Relaxed surfaces of CdAg2O4 (Fd-3m)

Miller indices refer to the conventional cell with roughly a = 9.2 Å. A slab's termination, or an adsorbate's site, needn't be the most stable one. Unless it was free, the lattice is the bulk crystal's, which may come from another functional.

A (100) slab (24 Ag, 12 Cd and 48 O atoms, net moment 17 μB), relaxed in r2SCAN with the first 30 atoms held:
84
Lattice="6.4718 0 0 0 12.9436 0 0 0 28.1288" pbc="T T F"
Cd 3.236 4.854 11.776
Cd 3.236 11.326 11.776
O 1.459 1.618 12.808
O 5.012 1.618 12.808
O 1.459 8.09 12.808
O 5.012 8.09 12.808
Ag 0 0 12.92
Ag 0 3.236 12.92
Ag 0 6.472 12.92
Ag 0 9.708 12.92
O 1.459 4.854 13.032
O 5.012 4.854 13.032
O 1.459 11.326 13.032
O 5.012 11.326 13.032
Cd 3.236 1.618 14.064
Cd 3.236 8.09 14.064
O 0 3.395 15.096
O 0 6.313 15.096
O 0 9.866 15.096
O 0 12.785 15.096
Ag 1.618 4.854 15.208
Ag 4.854 4.854 15.208
Ag 1.618 11.326 15.208
Ag 4.854 11.326 15.208
O 3.236 3.395 15.321
O 3.236 6.313 15.321
O 3.236 9.866 15.321
O 3.236 12.785 15.321
Cd 0 1.618 16.353
Cd 0 8.09 16.353
O 2.011 1.595 7.645
O 4.461 1.595 7.645
Cd 0 1.484 7.906
Ag 3.236 3.253 7.998
Ag 3.236 12.868 7.963
O 1.937 4.836 8.239
O 4.535 4.836 8.239
Ag 3.236 9.677 8.249
O 1.936 11.274 8.154
O 4.536 11.274 8.154
Ag 3.236 6.442 8.284
O 1.969 8.063 8.446
O 4.503 8.063 8.446
Cd 0 11.177 9.231
Cd 0 4.912 9.311
O 0 0.362 10
O 3.236 0.28 10.534
Ag 1.65 1.619 10.476
Ag 4.822 1.619 10.476
O 0 2.962 10.496
Ag 1.631 8.083 10.634
Ag 4.841 8.083 10.634
O 3.236 2.924 10.691
O 0 6.666 10.671
O 0 9.489 10.654
O 3.236 6.759 10.793
O 3.236 9.417 10.781
O 1.926 1.451 17.315
O 4.546 1.451 17.315
Ag 3.236 3.149 17.413
O 1.832 4.848 17.404
O 4.639 4.848 17.404
Ag 3.236 6.55 17.442
O 1.911 8.258 17.359
O 4.56 8.258 17.359
Ag 3.236 12.889 17.649
Ag 3.236 9.754 17.656
O 1.947 11.32 18.178
O 4.524 11.32 18.178
Cd 0 4.857 18.661
Cd 0 11.316 19.157
O 0 2.767 19.33
O 3.236 2.827 19.442
O 0 6.92 19.402
O 3.236 6.887 19.51
Ag 1.604 1.593 19.883
Ag 4.867 1.593 19.883
Ag 1.605 8.112 19.924
Ag 4.867 8.112 19.924
O 0 0.333 20.212
O 0 9.372 20.236
Cd 3.236 11.332 20.256
O 3.236 0.466 20.546
O 3.236 9.256 20.556

A (100) slab (12 Ag, 6 Cd and 24 O atoms, net moment 9.8 μB), relaxed in r2SCAN with the first 14 atoms held:
42
Lattice="6.4718 0 0 0 6.4718 0 0 0 27.0968" pbc="T T F"
O 3.395 3.236 11.776
O 6.313 3.236 11.776
Ag 4.854 1.618 11.888
Ag 4.854 4.854 11.888
O 3.395 0 12.001
O 6.313 0 12.001
Cd 1.618 3.236 13.032
O 4.854 1.459 14.064
O 4.854 5.012 14.064
Ag 0 0 14.177
Ag 3.236 0 14.177
O 1.618 1.459 14.289
O 1.618 5.012 14.289
Cd 4.854 3.236 15.321
O 0.332 0 7.29
O 2.904 0 7.29
Ag 1.618 1.606 7.31
Ag 1.618 4.866 7.31
O 0.357 3.236 7.459
O 2.879 3.236 7.459
Cd 4.854 0 8.288
O 4.854 1.819 9.649
Ag 0.005 3.236 9.627
Ag 3.23 3.236 9.627
O 4.854 4.653 9.649
O 1.618 1.921 9.804
O 1.618 4.55 9.804
Cd 1.618 0 10.738
O 0.269 3.236 16.517
O 2.967 3.236 16.517
Ag 1.618 1.667 16.636
Ag 1.618 4.805 16.636
O 0.331 0 16.943
O 2.905 0 16.943
Cd 4.854 0 17.948
O 4.854 1.94 19.033
O 4.854 4.532 19.033
Cd 1.618 0 19.116
Ag 3.261 3.236 19.21
Ag 6.447 3.236 19.21
O 1.618 1.998 19.525
O 1.618 4.474 19.525

A (310) slab (32 Ag, 16 Cd and 64 O atoms, net moment 23.9 μB), relaxed in r2SCAN with the first 42 atoms held:
112
Lattice="9.1525 0 0 0 14.4714 0 0 0 25.4663" pbc="T T F"
O 2.4 0.142 10.889
O 2.176 7.378 10.889
Ag 4.576 0 10.96
O 6.977 7.094 11.031
Ag 0 7.236 10.96
O 6.752 14.33 11.031
O 4.464 2.1 11.541
O 0.112 9.335 11.541
Ag 2.288 2.171 11.683
Cd 3.432 5.789 11.683
Ag 2.288 9.406 11.683
Cd 1.144 13.024 11.683
O 0.112 2.242 11.825
O 4.464 9.477 11.825
O 6.977 4.483 12.336
O 6.752 11.719 12.336
Ag 0 4.341 12.407
Ag 4.576 11.577 12.407
O 2.176 4.2 12.478
O 2.4 11.435 12.478
O 9.04 6.441 12.989
O 4.688 13.677 12.989
Cd 5.72 2.894 13.13
Ag 6.864 6.512 13.13
Cd 8.008 10.13 13.13
Ag 6.864 13.748 13.13
O 4.688 6.583 13.272
O 9.04 13.819 13.272
O 2.176 1.589 13.783
O 2.4 8.825 13.783
O 6.977 1.305 13.925
Ag 0 1.447 13.854
O 6.752 8.541 13.925
Ag 4.576 8.683 13.854
O 0.112 3.547 14.436
O 4.464 10.783 14.436
Cd 3.432 0 14.578
Ag 2.288 3.618 14.578
Cd 1.144 7.236 14.578
Ag 2.288 10.854 14.578
O 4.464 3.689 14.719
O 0.112 10.924 14.719
O 6.287 6.162 7.001
O 7.442 13.397 7.001
O 8.69 4.919 7.318
O 5.039 12.155 7.318
Ag 6.839 4.293 7.596
Ag 6.89 11.529 7.596
O 4.845 3.907 7.74
O 8.883 11.143 7.74
Cd 8.143 6.99 7.779
Cd 5.586 14.225 7.779
Ag 4.451 5.973 7.862
Ag 0.125 13.208 7.862
O 2.462 6.011 8.228
O 2.114 13.246 8.228
O 0.23 0.687 8.355
O 4.347 7.923 8.355
Ag 2.222 0.783 8.65
Cd 1.057 4.292 8.688
Ag 2.354 8.018 8.65
Cd 3.519 11.528 8.688
O 4.306 1.006 8.878
O 0.27 8.242 8.878
O 7.22 3.065 9.166
O 6.509 10.301 9.166
O 2.126 2.629 9.453
O 2.451 9.864 9.453
Ag 4.616 2.982 9.596
Ag 9.113 10.218 9.596
Cd 8.184 1.346 10.125
Cd 5.544 8.581 10.125
Ag 6.928 5.01 10.217
Ag 6.801 12.246 10.217
O 4.915 4.827 10.318
O 8.946 5.197 10.345
O 8.814 12.063 10.318
O 4.783 12.432 10.345
O 6.636 5.811 15.177
O 7.093 13.047 15.177
O 2.487 5.651 15.284
Ag 4.533 5.663 15.298
Ag 0.043 12.899 15.298
O 2.089 12.887 15.284
O 0.047 0.402 15.802
O 4.53 7.637 15.802
Ag 6.706 0.506 15.88
Ag 7.023 7.741 15.88
Cd 7.807 4.103 16.22
Cd 5.922 11.338 16.22
O 4.039 0.797 16.549
O 0.537 8.033 16.549
O 6.416 2.399 16.684
O 7.313 9.635 16.684
O 2.381 2.794 16.834
O 2.195 10.03 16.834
Ag 4.42 2.69 16.926
Ag 0.156 9.926 16.926
Cd 1.665 0.706 17.117
Cd 2.912 7.942 17.117
O 4.252 4.669 17.378
O 0.325 11.904 17.378
O 7.371 6.613 17.478
O 6.358 13.849 17.478
Ag 2.218 4.587 17.676
Ag 2.359 11.822 17.676
Ag 0.113 6.507 17.798
Ag 4.463 13.743 17.798
O 0.167 4.474 17.901
O 4.409 11.71 17.901
O 2.021 6.441 18.391
O 2.555 13.676 18.391

A (210) slab (20 Ag, 10 Cd and 40 O atoms, net moment 11.2 μB), relaxed in r2SCAN with the first 28 atoms held:
70
Lattice="9.1525 0 0 -4.5763 10.2328 0 0 0 24.2716" pbc="T T F"
O 4.688 7.113 10.27
Ag 4.576 2.047 10.42
O 2.4 2.197 10.37
Ag -2.288 7.163 10.42
O 6.752 1.896 10.47
O -0.112 7.213 10.571
Cd 1.144 0.512 10.932
O 4.464 4.043 11.293
Ag 2.288 4.093 11.444
Ag 0 9.21 11.444
O 2.176 9.36 11.393
O -2.176 9.059 11.494
O 0.112 4.143 11.594
Cd 3.432 7.675 11.955
O 4.688 0.973 12.316
O -2.176 6.29 12.417
Ag 6.864 1.023 12.467
O 2.176 5.989 12.517
Ag 0 6.14 12.467
O -0.112 1.073 12.617
Cd 5.72 4.605 12.979
O -0.112 8.136 13.34
O 2.176 3.22 13.44
O 6.977 2.919 13.54
Ag 0 3.07 13.49
Ag -2.288 8.186 13.49
O 4.688 8.236 13.641
Cd 3.432 1.535 14.002
O -2.896 8.357 6.803
O 2.425 1.635 7.377
O 4.904 6.201 7.689
Ag -2.25 6.731 7.698
O 0.443 3.475 7.816
O -0.507 7.71 7.761
Ag 0.513 1.461 7.886
Ag 4.617 8.317 7.925
Cd -1.422 9.791 7.982
O 7.738 1.404 8.194
Ag 2.417 3.479 8.253
O 4.393 3.436 8.67
O 2.796 8.536 8.724
Cd 1.199 6.945 8.8
O -3.726 9.96 8.787
O -1.956 5.462 9.24
O 2.151 5.099 9.437
Cd -1.035 3.508 9.546
Ag 4.612 5.245 9.507
O 4.524 0.084 9.636
Ag 7.146 0.112 9.59
Ag 2.488 5.138 14.317
Ag 4.554 10.104 14.417
O 6.66 0.031 14.542
O -2.008 9.89 14.699
O 0.018 4.757 14.842
O 2.674 6.98 15.1
O 5.245 5.4 15.151
Cd 0.992 8.533 15.189
O -0.338 1.674 15.385
Ag 6.748 1.664 15.652
Cd -1.638 5.627 15.93
O 4.718 1.652 15.952
Ag 4.468 7.088 15.972
Cd 0.984 3.158 16.107
Ag 4.803 3.678 16.08
O 2.841 4.136 16.05
Ag -2.372 8.641 16.246
O 4.776 9.18 16.219
O -0.637 7.682 16.266
O 6.709 3.457 16.557
O -3.068 7.017 17.129

A (311) slab (16 Ag, 8 Cd and 32 O atoms, net moment 15.7 μB), relaxed in r2SCAN with the first 22 atoms held:
56
Lattice="6.4718 0 0 -3.2359 10.7323 0 0 0 25.4383" pbc="T T F"
Ag 0 2.927 10.751
Ag 3.236 2.927 10.751
Ag 1.618 8.293 10.751
Cd -1.618 6.342 11.096
O 1.618 4.295 11.272
O 4.854 4.199 11.475
O 0.159 9.709 11.542
O 3.077 9.709 11.542
Ag 4.854 0.488 12.131
O -0.159 1.999 12.719
O 3.395 1.999 12.719
O 1.618 7.509 12.787
O -1.618 7.413 12.99
Cd 1.618 5.366 13.166
Ag 4.854 3.415 13.511
Ag 0 8.781 13.511
Ag 3.236 8.781 13.511
Cd 1.618 1.463 13.855
O 1.618 10.149 14.031
O -1.618 10.053 14.234
O -0.159 4.83 14.302
O 3.395 4.83 14.302
O 2.955 1.471 7.05
O -1.571 7.008 7.242
O 1.67 6.939 7.483
Ag 1.592 2.626 7.878
Ag 0.04 8.11 7.892
Ag 3.29 8.145 7.894
Cd 4.919 5.137 8.256
O -1.545 9.3 8.406
Cd 4.079 0.513 8.46
O 1.623 9.224 8.65
O 0.251 4.063 8.763
O 3.121 4.154 8.872
Ag 1.653 5.47 9.375
O 1.652 1.662 9.986
O 0.219 6.746 10.013
O 3.021 6.803 10.039
O 4.848 1.536 10.206
Cd -1.658 10.261 10.389
Ag -1.779 6.28 14.824
O 4.963 2.629 15.549
O -0.425 7.696 15.543
O 3.152 7.846 15.512
O 2.583 1.948 15.924
Cd 4.612 0.332 16.115
Ag 0.107 3.654 16.078
Cd 1.442 6.699 16.148
Ag 3.409 3.703 16.365
Ag -1.874 8.919 16.436
O 4.487 5.386 16.596
O 1.677 4.679 16.795
Ag 1.379 0.907 17.12
O -0.482 10.187 17.118
O 3.203 10.174 17.258
O 0.107 2.311 17.5
